Relaxed structures from a DFT study of the reaction Si-O + H2O → Si-OH + H-O of one molecule with one Si-O bond in amorphous SiOₓ with x = 1.75 (modelled as Si40O70)

They can include metastable forms, forms that only their symmetry keeps from distorting, and reference structures, such as a clean host or a free molecule. Many lattices were held, and may come from another functional. Learned potentials proposed many of the starting structures, and made any amorphous part.

A cell of the film with the gas or its products, at a minimum along the reaction's path (2 H, 71 O and 40 Si atoms), relaxed in r2SCAN+rVV10:
113
Lattice="11.7661 0.1182 -0.249 0.117 11.8672 0.2287 -0.248 0.2287 11.9931" pbc="T T T"
O 10.78 8.395 0.104
O 5.853 10.966 0.421
O 3.561 0.695 0.659
Si 9.393 7.834 0.721
O 8.308 1.348 0.934
O 0.245 5.548 0.929
O 4.974 8.142 1.043
O 4.573 4.44 1.172
O 1.351 0.384 1.328
H 0.408 0.174 1.407
Si 4.956 11.817 1.482
O 9.764 6.544 1.649
O 8.7 9.003 1.585
O 5.85 1.041 1.905
Si 11.229 5.922 2.067
H 1.818 0.496 2.177
Si 7.429 0.843 2.223
Si 5.494 4.784 2.426
O 6.798 3.838 2.455
O 6.049 6.304 2.485
Si 5.418 7.803 2.571
O 4.495 10.797 2.668
O 11.178 4.466 2.799
O 7.829 11.152 2.783
Si 8.015 9.556 2.937
O 6.597 8.789 3.142
O 2.136 7.276 3.363
O 11.6 8.903 3.404
O 7.761 1.713 3.551
O 10.509 2.016 3.71
O 4.598 4.517 3.75
Si 7.552 3.304 3.784
Si 0.551 7.296 3.763
Si 10.49 3.628 4.005
O 8.937 4.072 3.982
Si 3.539 7.795 4.026
O 9.048 9.281 4.167
Si 3.972 10.738 4.183
O 10.77 11.264 4.272
O 3.208 9.341 4.436
O 2.888 11.944 4.415
Si 10.602 9.661 4.461
Si 10.799 0.824 4.78
O 6.698 3.682 5.111
Si 5.125 4.088 5.237
O 5.188 10.796 5.258
O 0.58 1.015 5.385
O 0.427 6.921 5.365
O 3.869 6.964 5.382
Si 2.081 0.51 5.63
O 4.38 2.694 5.59
O 11.054 9.213 5.961
O 9.883 0.865 6.132
Si 11.142 4.117 6.197
Si 4.383 5.917 6.519
O 0.918 4.459 6.601
Si 3.312 2.146 6.694
O 10.048 5.224 6.655
Si 0.339 7.916 6.657
O 6.554 8.928 6.667
Si 5.529 10.187 6.729
O 2.081 11.062 6.774
O 1.817 8.496 6.967
O 7.92 6.622 7.069
O 10.992 2.886 7.255
Si 2.204 4.039 7.5
O 3.177 5.35 7.453
O 5.37 6.71 7.523
O 4.18 9.645 7.458
Si 9.999 1.643 7.587
Si 6.727 7.587 7.583
Si 2.573 9.775 7.593
O 6.17 11.421 7.552
Si 8.922 5.554 7.768
O 11.613 7.319 7.753
O 4.14 1.366 7.874
O 6.684 2.004 8.091
Si 5.604 0.808 8.251
O 8.148 4.211 8.271
Si 8.097 2.616 8.623
O 10.73 0.73 8.704
O 1.733 3.69 8.999
O 9.628 6.251 9.055
O 7.061 8.015 9.094
O 2.138 9.99 9.124
Si 11.044 7.03 9.249
O 5.519 0.27 9.766
O 10.725 10.272 10.026
O 8.143 2.381 10.258
O 0.285 5.914 10.292
Si 10.943 11.845 10.364
O 2.256 1.611 10.55
Si 2.204 3.196 10.459
Si 6.978 8.493 10.634
O 3.672 8.558 10.645
Si 11.235 8.869 10.649
Si 2.404 9.549 10.657
O 7.252 10.1 10.665
O 3.635 3.936 10.762
Si 6.586 11.502 11.15
O 9.654 0.456 11.156
O 4.893 6.315 11.237
O 1.072 8.81 11.207
Si 8.196 1.143 11.349
O 0.552 11.954 11.376
O 1.109 3.772 11.533
O 8.132 7.712 11.495
Si 4.915 7.936 11.47
O 2.76 10.823 11.571
Si 2.009 0.431 11.67
Si 3.826 5.215 11.738
Si 0.913 5.384 11.679
O 2.403 5.986 11.903

A cell of the film with the gas or its products, at a minimum along the reaction's path (2 H, 71 O and 40 Si atoms), relaxed in r2SCAN+rVV10:
113
Lattice="11.7661 0.1182 -0.249 0.117 11.8672 0.2287 -0.248 0.2287 11.9931" pbc="T T T"
O 2.663 5.58 0.102
O 10.837 8.321 0.142
O 5.706 10.931 0.302
O 3.293 0.421 0.568
Si 9.413 7.79 0.713
O 8.189 1.324 0.947
O 0.153 5.321 0.961
O 4.864 8.118 0.997
O 4.727 4.208 1.088
Si 4.815 11.73 1.404
O 8.676 8.958 1.548
O 9.711 6.481 1.624
O 5.685 1.013 1.769
Si 11.109 5.732 2.078
Si 7.26 0.777 2.176
O 6.002 6.251 2.333
Si 5.556 4.705 2.362
O 6.884 3.824 2.547
Si 5.325 7.726 2.508
O 4.441 10.751 2.63
H 1.627 3.054 2.678
O 7.644 11.072 2.674
O 10.787 4.292 2.754
Si 7.918 9.492 2.874
O 6.516 8.696 3.061
O 1.793 3.845 3.21
H 2.759 3.936 3.25
O 2.032 7.17 3.423
O 11.454 8.705 3.432
O 7.555 1.566 3.558
O 4.569 4.497 3.639
O 10.392 1.844 3.848
Si 0.434 7.104 3.769
Si 7.452 3.144 3.904
Si 3.457 7.722 3.99
Si 10.386 3.465 4.084
O 8.908 9.235 4.135
Si 3.996 10.653 4.171
O 8.825 3.814 4.349
O 3.172 9.283 4.355
O 10.717 11.094 4.395
Si 10.474 9.498 4.482
O 3.03 11.877 4.59
Si 10.809 0.655 4.875
O 6.485 3.486 5.152
Si 4.959 4.024 5.162
O 5.289 10.573 5.153
O 0.604 0.868 5.342
O 0.23 6.682 5.348
O 3.892 6.943 5.35
O 4.06 2.708 5.41
Si 2.089 0.413 5.719
O 10.848 8.963 5.979
Si 11.199 4.042 6.177
O 10.031 0.679 6.323
O 0.972 4.396 6.495
Si 4.368 5.867 6.47
O 1.719 8.414 6.542
Si 0.242 7.743 6.586
Si 3.258 2.123 6.712
O 10.148 5.152 6.721
O 6.596 8.814 6.688
Si 5.526 10.033 6.666
O 2.059 10.997 6.916
O 8.007 6.533 7.127
O 11.121 2.808 7.249
O 4.129 9.454 7.289
O 3.164 5.366 7.439
Si 2.511 9.533 7.39
Si 2.203 4.047 7.478
O 5.438 6.566 7.453
O 6.079 11.299 7.504
Si 6.771 7.467 7.585
Si 10.172 1.574 7.705
O 4.309 1.477 7.781
Si 9.026 5.484 7.831
O 6.891 1.838 7.99
O 0.003 7.123 8.047
Si 5.694 0.76 8.164
O 8.264 4.13 8.334
Si 8.217 2.523 8.646
O 10.945 0.804 8.919
O 1.979 9.331 8.891
O 1.643 3.822 8.971
O 9.743 6.222 9.094
O 7.025 7.9 9.109
Si 11.157 7.013 9.29
O 5.579 0.28 9.698
O 2.342 1.621 10.24
O 10.914 10.332 10.204
O 8.133 2.295 10.278
Si 2.183 3.212 10.35
O 0.385 5.936 10.399
Si 2.428 9.362 10.43
Si 6.986 8.418 10.635
O 3.745 8.469 10.55
O 7.197 10.037 10.635
Si 11.05 11.901 10.579
O 3.62 3.907 10.69
Si 11.346 8.859 10.729
O 2.807 10.882 10.811
Si 6.557 11.451 11.114
Si 2.131 0.368 11.237
O 9.679 0.456 11.275
O 4.869 6.237 11.264
O 1.189 8.809 11.316
Si 8.18 1.08 11.39
O 8.195 7.688 11.447
O 1.108 3.654 11.496
Si 4.924 7.856 11.463
O 0.644 12.076 11.683
Si 3.844 5.102 11.76
Si 0.916 5.261 11.766

A cell of the film with the gas or its products, at a minimum along the reaction's path (2 H, 71 O and 40 Si atoms), relaxed in r2SCAN+rVV10:
113
Lattice="11.7661 0.1182 -0.249 0.117 11.8672 0.2287 -0.248 0.2287 11.9931" pbc="T T T"
O 10.746 8.327 0.123
O 5.721 11.096 0.47
Si 9.362 7.773 0.747
O 1.195 0.494 0.755
H 0.401 1.031 0.869
O 8.437 1.309 0.906
O 0.209 5.511 0.908
O 3.697 1.066 1.058
O 5.055 8.124 1.14
O 4.681 4.491 1.232
H 2.791 0.928 1.39
O 8.678 8.928 1.624
O 9.755 6.489 1.674
Si 5.008 11.937 1.669
O 6.036 1.046 2.021
Si 11.254 5.935 2.075
Si 7.613 0.816 2.24
O 6.896 3.833 2.51
Si 5.594 4.781 2.504
O 6.137 6.304 2.615
Si 5.48 7.796 2.672
O 4.52 10.849 2.767
O 7.972 11.121 2.792
O 11.271 4.519 2.874
Si 8.068 9.523 2.989
O 6.626 8.819 3.24
O 2.185 7.259 3.402
O 11.661 8.915 3.418
O 7.977 1.702 3.541
O 10.687 2.043 3.579
Si 7.658 3.267 3.822
O 4.685 4.457 3.804
Si 0.591 7.303 3.764
Si 10.585 3.618 4.027
O 9.027 4.059 4.042
Si 3.582 7.78 4.077
O 9.107 9.216 4.201
Si 3.951 10.75 4.265
O 10.735 11.258 4.251
O 3.243 9.319 4.497
Si 10.649 9.657 4.471
O 2.847 11.916 4.51
Si 10.757 0.849 4.683
O 6.764 3.56 5.149
Si 5.197 4.008 5.289
O 5.172 10.822 5.335
O 0.429 6.896 5.36
O 3.931 6.92 5.408
O 0.478 0.924 5.533
O 4.401 2.643 5.648
Si 2.01 0.475 5.693
O 9.642 1.069 5.859
O 11.115 9.22 5.972
Si 11.129 4.009 6.282
Si 4.451 5.874 6.542
Si 3.269 2.12 6.703
O 0.873 4.423 6.741
O 9.999 5.098 6.706
Si 0.359 7.885 6.66
O 6.565 8.942 6.697
Si 5.532 10.193 6.786
O 2.086 11.031 6.854
O 1.849 8.438 6.971
O 7.992 6.69 7.13
O 10.934 2.745 7.322
Si 9.724 1.64 7.397
O 3.208 5.331 7.446
Si 2.229 4.029 7.538
O 5.431 6.681 7.547
O 4.196 9.614 7.518
Si 6.754 7.611 7.621
Si 2.584 9.72 7.619
O 6.168 11.425 7.622
Si 8.908 5.538 7.812
O 11.607 7.283 7.75
O 4.037 1.284 7.889
O 6.516 2.072 8.141
O 10.059 0.366 8.335
Si 5.519 0.804 8.29
O 8.006 4.279 8.317
Si 7.961 2.671 8.59
O 1.829 3.699 9.059
O 9.682 6.151 9.102
O 7.043 8.076 9.133
O 2.12 9.877 9.146
Si 11.091 6.95 9.258
O 5.438 0.272 9.804
O 10.548 10.087 9.96
Si 10.622 11.692 10.01
O 8.116 2.37 10.214
O 0.379 5.865 10.283
Si 2.283 3.199 10.514
O 0.364 12.058 10.49
O 2.362 1.608 10.564
Si 6.945 8.516 10.683
Si 11.183 8.775 10.662
Si 2.335 9.568 10.709
O 3.64 8.657 10.841
O 7.175 10.128 10.787
O 3.699 3.93 10.857
O 9.588 0.382 10.995
Si 1.504 0.423 11.237
Si 6.491 11.545 11.212
Si 8.172 1.132 11.307
O 4.858 6.358 11.258
O 1.002 8.835 11.253
O 8.093 7.693 11.516
O 2.523 10.953 11.53
O 1.144 3.727 11.567
Si 4.91 7.966 11.554
Si 0.935 5.342 11.707
Si 3.862 5.225 11.818
O 2.413 5.942 12.004

A cell of the film after the reaction (2 H, 71 O and 40 Si atoms), relaxed in r2SCAN+rVV10:
113
Lattice="11.7661 0.1182 -0.249 0.117 11.8672 0.2287 -0.248 0.2287 11.9931" pbc="T T T"
O 2.648 5.714 0.057
O 10.74 8.328 0.119
O 5.774 11.062 0.473
Si 9.353 7.784 0.741
O 1.092 0.476 0.791
H 3.984 1.936 0.847
O 8.41 1.305 0.915
O 0.18 5.546 0.901
O 3.712 1.023 1.018
O 5.029 8.16 1.132
O 4.657 4.383 1.222
H 1.682 0.745 1.505
O 8.667 8.951 1.606
O 9.733 6.508 1.685
Si 5.048 11.896 1.655
O 6.025 1.037 2.046
Si 11.233 5.952 2.076
Si 7.614 0.812 2.257
O 6.882 3.821 2.506
Si 5.571 4.755 2.486
O 6.084 6.287 2.541
Si 5.459 7.792 2.652
O 4.481 10.842 2.734
O 7.945 11.116 2.815
O 11.258 4.533 2.867
Si 8.06 9.514 2.985
O 6.623 8.79 3.229
O 2.171 7.259 3.387
O 11.66 8.931 3.418
O 7.967 1.705 3.555
O 10.665 2.055 3.597
Si 7.651 3.273 3.824
O 4.668 4.451 3.793
Si 0.579 7.314 3.761
Si 10.574 3.631 4.021
O 9.015 4.074 4.033
Si 3.566 7.776 4.067
O 9.104 9.206 4.191
Si 3.939 10.747 4.248
O 10.711 11.268 4.258
O 3.23 9.318 4.481
Si 10.641 9.666 4.468
O 2.847 11.921 4.499
Si 10.751 0.857 4.692
O 6.753 3.577 5.144
Si 5.184 4.011 5.283
O 5.174 10.809 5.305
O 0.428 6.913 5.358
O 3.905 6.914 5.4
O 0.482 0.928 5.519
O 4.398 2.64 5.64
Si 2.011 0.477 5.687
O 9.655 1.066 5.888
O 11.109 9.234 5.969
Si 11.13 4.038 6.265
Si 4.436 5.874 6.535
Si 3.269 2.121 6.703
O 0.881 4.442 6.711
O 10.007 5.128 6.697
Si 0.354 7.901 6.658
O 6.57 8.948 6.695
Si 5.53 10.196 6.768
O 2.089 11.034 6.844
O 1.844 8.449 6.979
O 7.992 6.692 7.131
O 10.943 2.78 7.309
Si 9.762 1.651 7.421
Si 2.22 4.029 7.525
O 3.21 5.325 7.459
O 5.426 6.684 7.524
O 4.196 9.614 7.497
Si 6.75 7.61 7.612
Si 2.586 9.73 7.622
O 6.152 11.436 7.601
O 11.598 7.298 7.745
Si 8.918 5.546 7.814
O 4.044 1.308 7.901
O 6.537 2.069 8.138
Si 5.526 0.812 8.288
O 8.026 4.277 8.313
O 10.168 0.41 8.367
Si 7.979 2.67 8.601
O 1.793 3.679 9.037
O 9.692 6.158 9.105
O 7.023 8.055 9.131
O 2.142 9.906 9.149
Si 11.093 6.974 9.258
O 5.453 0.273 9.803
O 10.514 10.097 9.96
Si 10.663 11.7 10.05
O 8.107 2.383 10.229
O 0.404 5.91 10.279
Si 2.216 3.201 10.504
O 2.334 1.62 10.626
O 0.414 11.969 10.59
Si 6.935 8.505 10.677
Si 11.178 8.8 10.661
Si 2.347 9.594 10.716
O 3.618 8.622 10.822
O 7.181 10.115 10.756
O 3.645 3.922 10.865
O 9.589 0.393 10.995
Si 6.523 11.536 11.194
Si 8.185 1.137 11.313
O 4.852 6.342 11.313
O 0.994 8.886 11.253
Si 1.531 0.41 11.353
O 8.081 7.688 11.516
O 1.102 3.759 11.556
Si 4.893 7.964 11.555
O 2.605 10.956 11.553
Si 0.916 5.37 11.713
Si 3.833 5.212 11.832

A cell of the film with the gas or its products, at a minimum along the reaction's path (2 H, 71 O and 40 Si atoms), relaxed in r2SCAN+rVV10:
113
Lattice="11.7108 -0.0934 -0.024 -0.0935 11.9076 -0.0671 -0.0239 -0.0672 11.7924" pbc="T T T"
Si 10.576 4.707 0.009
O 1.154 8.435 0.014
Si 7.897 6.019 0.186
O 11.24 6.19 0.163
O 2.155 5.949 0.253
O 0.189 1.297 0.436
O 4.145 4.206 0.438
O 9.017 4.867 0.415
Si 8.382 0.323 0.531
Si 5.754 3.998 0.538
O 6.46 5.446 0.628
O 10.614 10.059 0.74
Si 6.303 9.975 0.874
O 6.873 11.502 0.855
O 11.334 3.708 1.003
O 8.266 7.326 1.04
Si 0.331 2.454 1.544
O 4.83 9.93 1.563
O 1.925 2.662 1.762
O 8.981 1.016 1.872
O 5.999 3.236 1.956
Si 7.749 8.516 2.004
Si 10.497 9.872 2.353
O 2.672 8.684 2.596
O 9.057 9.203 2.674
O -0.001 9.019 2.842
Si 3.863 9.776 2.836
O 11.251 1.904 2.877
Si 2.839 3.082 3.047
O 3.16 11.214 3.12
O 10.514 11.298 3.131
Si 9.988 0.898 3.15
O 6.851 7.875 3.189
Si 5.114 3.602 3.285
O 2.118 4.45 3.525
Si 1.336 8.431 3.516
O 5.172 5.21 3.58
O 1.101 6.858 3.854
O 2.653 1.809 4.068
O 4.795 9.329 4.096
Si 3.317 0.379 4.399
O 9.142 1.312 4.471
Si 5.929 8.209 4.481
O 5.72 2.909 4.624
Si 1.893 5.638 4.58
O 4.877 0.495 4.797
Si 4.901 6.158 4.888
O 1.616 9.236 4.874
H 0.321 2.126 4.988
O 3.291 6.268 5.108
Si 5.858 1.57 5.546
O 6.927 8.814 5.621
O 2.324 11.727 5.556
Si 8.147 0.969 5.723
O 1.118 4.89 5.787
O 8.112 11.244 5.779
O 0.099 1.754 5.853
H 0.829 1.145 6.039
Si 2.004 10.225 6.058
O 5.501 5.422 6.188
Si 7.231 10.118 6.533
O 3.328 9.635 6.787
O 5.788 10.78 6.854
O 8.59 1.698 7.131
O 5.221 1.792 7.054
O 0.748 10.348 7.056
O 7.197 3.905 7.449
Si 0.946 4.515 7.357
O 0.892 7.758 7.51
O 11.122 4.02 7.615
Si 6.278 5.22 7.562
Si 4.478 10.32 7.681
O 7.185 6.528 7.871
O 7.972 9.758 7.913
O 1.812 3.264 7.958
Si 0.358 9.182 8.099
Si 8.231 2.884 8.221
O 10.486 9.073 8.253
O 3.892 11.689 8.313
Si 1.51 6.509 8.356
Si 4.757 1.205 8.5
O 3.137 6.661 8.482
O 9.62 5.833 8.637
Si 10.034 4.258 8.773
O 5.218 5.035 8.774
O 4.966 9.25 8.764
Si 9.002 8.98 8.884
Si 8.353 6.788 8.975
O 3.742 2.198 9.25
Si 2.183 2.581 9.384
O 6.029 1.002 9.49
O 1.163 9.484 9.451
Si 4.161 5.974 9.563
O 1.295 1.285 9.802
O 0.892 6.619 9.853
Si 7.09 2.07 10.126
O 10.647 4.057 10.281
O 4.922 7.185 10.339
Si 4.805 8.793 10.295
O 10.899 11.456 10.341
O 7.79 6.321 10.418
O 9.027 9.632 10.373
O 2.052 3.666 10.591
O 3.387 9.296 10.867
Si 1.805 9.565 10.921
Si 0.645 0.356 10.964
O 6.271 3.153 11.032
O 6.027 9.414 11.139
O 8.101 1.362 11.171
Si 3.043 4.807 11.214
Si 9.794 10.718 11.305
O 1.554 11.086 11.428
Si 0.918 6.799 11.457

A cell of the film after the reaction (2 H, 71 O and 40 Si atoms), relaxed in r2SCAN+rVV10:
113
Lattice="11.7108 -0.0934 -0.024 -0.0935 11.9076 -0.0671 -0.0239 -0.0672 11.7924" pbc="T T T"
O 0.974 8.106 -0.015
O 11.25 5.822 0.097
Si 7.901 5.962 0.149
O 1.613 10.655 0.13
O 2.204 5.779 0.202
Si 8.45 0.405 0.342
O 4.144 4.041 0.395
O 8.946 4.729 0.359
Si 5.76 3.97 0.535
O 6.419 5.444 0.536
O 6.984 11.482 0.597
O 11.148 3.256 0.713
O 10.358 9.926 0.727
Si 6.359 9.99 0.762
O 0.267 0.834 0.944
O 8.245 7.241 1.062
O 4.896 10.173 1.455
Si 0.238 2.291 1.637
O 8.892 1.176 1.713
O 1.787 2.734 1.818
O 5.97 3.321 2.014
Si 7.705 8.468 1.98
Si 10.328 9.896 2.349
O 2.635 9.015 2.39
Si 3.868 10.039 2.675
O 8.994 9.076 2.768
O -0.031 9.275 2.84
O 11.094 1.973 2.981
O 10.21 11.355 3.042
O 3.183 11.486 2.978
Si 9.793 0.987 3.063
Si 2.725 3.176 3.071
O 6.675 7.894 3.092
Si 5.004 3.706 3.276
Si 1.353 8.639 3.327
O 1.208 7.027 3.359
O 1.973 4.493 3.622
O 5.012 5.311 3.575
O 4.723 9.502 3.956
O 2.567 1.95 4.172
Si 3.223 0.478 4.388
O 8.943 1.396 4.376
Si 1.724 5.889 4.375
Si 5.767 8.312 4.375
O 5.566 3.006 4.628
O 1.651 9.174 4.82
O 4.76 0.555 4.879
Si 4.727 6.285 4.866
O 3.109 6.362 5.09
O 2.193 11.698 5.428
Si 5.749 1.669 5.534
O 0.576 5.569 5.475
O 6.785 8.862 5.523
Si 7.987 0.994 5.632
O 7.968 11.273 5.628
H 1.913 3.018 5.726
Si 2.038 10.195 5.994
O 5.398 5.611 6.172
Si 7.236 10.099 6.461
O 1.838 3.479 6.58
O 3.445 9.693 6.633
Si 0.817 4.736 6.857
O 8.511 1.669 7.036
O 5.185 1.908 7.052
O 0.891 10.283 7.12
O 5.887 10.736 7.083
O 7.223 3.965 7.161
O 11.159 4.014 7.427
Si 6.284 5.248 7.45
O 1.085 7.751 7.59
O 8.227 9.655 7.641
H 1.109 2.324 7.74
Si 4.457 10.336 7.711
O 7.187 6.534 7.864
Si 8.17 2.933 8.039
Si 0.548 9.149 8.21
O 3.845 11.741 8.228
Si 1.587 6.372 8.277
O 3.205 6.414 8.424
O 10.678 8.985 8.383
Si 4.67 1.272 8.45
O 9.644 5.813 8.491
O 0.933 1.964 8.627
Si 10.027 4.223 8.567
O 5.325 4.86 8.703
Si 9.121 8.972 8.8
Si 8.407 6.779 8.922
O 4.675 9.258 8.867
O 3.583 2.26 9.1
O 5.929 1.088 9.457
Si 4.242 5.767 9.505
O 1.359 9.444 9.574
Si 2.088 2.167 9.719
O 0.928 6.32 9.766
Si 7.063 2.126 10.006
O 10.498 3.914 10.097
O 5.037 7.016 10.185
O 9.021 9.807 10.193
Si 4.771 8.599 10.325
O 7.915 6.311 10.39
O 11.193 11.332 10.511
O 1.98 3.549 10.576
O 1.936 0.915 10.722
O 8.177 1.372 10.912
O 6.331 3.113 11.07
Si 3.059 4.627 11.15
O 3.385 8.819 11.12
Si 1.83 9.221 11.107
O 6.019 9.257 11.103
Si 9.847 10.741 11.239
Si 0.888 6.48 11.381
Si 0.875 -0.015 11.477
Si 10.439 4.357 11.654

A cell of the film with the gas or its products, at a minimum along the reaction's path (2 H, 71 O and 40 Si atoms), relaxed in r2SCAN+rVV10:
113
Lattice="11.7661 0.1182 -0.249 0.117 11.8672 0.2287 -0.248 0.2287 11.9931" pbc="T T T"
H 9.104 4.921 0.208
O 10.816 8.394 0.267
O 5.693 10.985 0.43
O 3.282 0.494 0.678
Si 9.409 7.836 0.845
O 8.158 1.394 1.066
O 4.848 8.177 1.107
O 4.545 4.35 1.217
O 0.344 5.478 1.18
Si 4.791 11.791 1.522
O 9.737 6.489 1.708
O 8.678 8.98 1.714
O 5.662 1.065 1.896
Si 11.167 5.821 2.21
Si 7.236 0.845 2.3
Si 5.42 4.778 2.482
O 5.941 6.308 2.472
O 6.736 3.855 2.567
Si 5.294 7.797 2.627
O 4.402 10.809 2.742
O 7.639 11.139 2.792
O 11.029 4.372 2.939
Si 7.899 9.556 3.011
O 6.493 8.763 3.178
O 2.004 7.25 3.575
O 11.429 8.816 3.581
O 7.534 1.671 3.66
O 4.505 4.575 3.801
Si 7.421 3.271 3.913
Si 0.403 7.217 3.915
O 10.334 1.931 3.991
Si 3.436 7.808 4.12
Si 10.368 3.555 4.173
O 8.814 3.999 4.174
O 8.877 9.327 4.288
Si 3.962 10.733 4.285
O 3.136 9.367 4.486
O 10.697 11.188 4.541
Si 10.443 9.596 4.635
O 2.996 11.957 4.703
Si 10.785 0.752 5.012
O 6.542 3.661 5.216
Si 4.984 4.118 5.294
O 5.263 10.656 5.258
O 0.579 0.994 5.466
O 0.188 6.774 5.487
O 3.893 7.039 5.475
O 4.174 2.756 5.609
Si 2.063 0.507 5.831
O 10.812 9.054 6.13
Si 11.12 4.113 6.302
O 10.009 0.76 6.461
O 0.909 4.433 6.59
Si 4.337 5.955 6.6
Si 0.205 7.83 6.728
O 1.682 8.499 6.672
Si 3.26 2.195 6.841
O 10.071 5.234 6.828
O 6.543 8.892 6.814
Si 5.488 10.123 6.775
O 1.996 11.088 7.022
O 7.887 6.569 7.206
O 11.048 2.905 7.4
O 4.085 9.568 7.399
O 3.093 5.447 7.512
Si 2.469 9.632 7.506
Si 2.156 4.113 7.574
O 5.343 6.68 7.638
O 6.049 11.389 7.606
Si 6.704 7.546 7.715
Si 10.13 1.647 7.844
Si 8.941 5.57 7.93
O 4.238 1.518 7.963
O 6.828 1.923 8.125
O -0.032 7.194 8.181
Si 5.647 0.823 8.298
O 8.221 4.204 8.472
Si 8.166 2.593 8.765
O 1.953 9.428 9.011
O 10.914 0.885 9.052
O 1.62 3.892 9.077
O 9.622 6.384 9.158
O 7.029 7.98 9.229
Si 11.064 7.097 9.405
O 5.569 0.312 9.822
O 10.886 10.41 10.335
O 2.313 1.691 10.356
O 8.091 2.376 10.411
Si 2.173 3.285 10.457
O 0.206 5.959 10.522
Si 2.406 9.43 10.549
O 3.727 8.535 10.662
Si 11.03 11.978 10.709
O 3.627 3.965 10.77
Si 6.979 8.478 10.762
Si 11.315 8.933 10.845
O 7.215 10.093 10.787
O 2.783 10.946 10.947
Si 6.545 11.5 11.245
H 8.927 3.906 11.304
Si 2.11 0.442 11.359
O 9.656 0.537 11.398
O 4.897 6.3 11.361
O 1.16 8.866 11.42
Si 8.154 1.14 11.519
O 0.506 0.28 11.581
O 1.116 3.742 11.611
O 8.169 7.727 11.596
Si 4.91 7.921 11.571
O 9.476 4.506 11.831
Si 3.807 5.199 11.809
Si 0.884 5.346 11.843
O 2.389 5.963 11.985

A cell of the film with the gas or its products, at a minimum along the reaction's path (2 H, 71 O and 40 Si atoms), relaxed in r2SCAN+rVV10:
113
Lattice="11.7661 0.1182 -0.249 0.117 11.8672 0.2287 -0.248 0.2287 11.9931" pbc="T T T"
H 9.133 3.934 -0.075
O 10.782 8.384 0.27
O 5.65 10.97 0.43
O 3.25 0.491 0.68
Si 9.374 7.822 0.847
O 8.138 1.423 1.065
O 4.815 8.169 1.118
O 4.544 4.348 1.213
O 0.339 5.495 1.208
Si 4.76 11.789 1.523
O 9.707 6.506 1.742
O 8.632 8.979 1.694
O 5.64 1.066 1.879
Si 11.128 5.823 2.216
Si 7.212 0.852 2.292
Si 5.405 4.778 2.488
O 5.919 6.31 2.491
O 6.725 3.859 2.582
Si 5.267 7.797 2.638
O 4.374 10.821 2.754
O 7.619 11.145 2.773
O 10.966 4.357 2.915
Si 7.869 9.56 2.998
O 6.461 8.774 3.18
O 1.977 7.241 3.591
O 11.409 8.812 3.588
O 7.504 1.665 3.661
O 4.478 4.563 3.796
Si 7.391 3.262 3.932
Si 0.374 7.208 3.925
O 10.31 1.928 3.993
Si 3.407 7.806 4.13
Si 10.34 3.552 4.177
O 8.783 3.985 4.217
O 8.852 9.33 4.271
Si 3.931 10.734 4.295
O 3.106 9.366 4.491
O 10.67 11.187 4.543
Si 10.415 9.595 4.63
O 2.966 11.955 4.721
Si 10.754 0.749 5.019
O 6.5 3.643 5.227
Si 4.943 4.107 5.294
O 5.233 10.652 5.268
O 0.548 0.988 5.481
O 0.152 6.768 5.497
O 3.868 7.04 5.487
O 4.124 2.752 5.612
Si 2.03 0.502 5.848
O 10.774 9.053 6.129
Si 11.105 4.11 6.303
O 9.973 0.761 6.465
O 0.893 4.432 6.597
Si 4.314 5.946 6.602
Si 0.166 7.83 6.731
O 1.645 8.494 6.679
O 10.054 5.231 6.833
O 6.515 8.886 6.819
Si 5.457 10.116 6.783
Si 3.228 2.19 6.858
O 1.966 11.081 7.037
O 7.893 6.588 7.222
O 11.024 2.901 7.397
O 4.054 9.555 7.405
O 3.074 5.445 7.526
Si 2.437 9.623 7.515
Si 2.133 4.114 7.59
O 5.34 6.655 7.631
O 6.018 11.379 7.618
Si 6.685 7.543 7.721
Si 10.098 1.65 7.849
Si 8.922 5.558 7.93
O 4.213 1.513 7.97
O 6.803 1.92 8.101
O -0.084 7.193 8.183
Si 5.626 0.822 8.301
O 8.186 4.203 8.473
Si 8.13 2.589 8.774
O 1.922 9.409 9.018
O 10.885 0.883 9.052
O 1.586 3.904 9.091
O 9.613 6.326 9.198
O 6.996 7.973 9.237
Si 11.046 7.101 9.417
O 5.554 0.317 9.829
O 10.855 10.414 10.345
O 2.281 1.699 10.362
O 8.012 2.345 10.401
Si 2.144 3.293 10.468
O 0.19 5.976 10.546
Si 2.376 9.432 10.557
O 3.7 8.544 10.675
Si 10.997 11.985 10.714
O 3.602 3.97 10.771
H 9.319 5.164 10.833
Si 6.951 8.475 10.77
O 7.186 10.09 10.789
Si 11.284 8.939 10.857
O 2.744 10.953 10.938
Si 6.514 11.494 11.257
Si 2.076 0.447 11.36
O 9.622 0.544 11.401
O 4.873 6.304 11.358
O 1.13 8.869 11.43
Si 8.116 1.139 11.518
O 9.663 4.588 11.534
O 0.473 0.288 11.585
O 1.097 3.75 11.629
O 8.148 7.717 11.584
Si 4.883 7.924 11.581
Si 3.791 5.2 11.812
Si 0.867 5.353 11.867
O 2.375 5.965 12.001
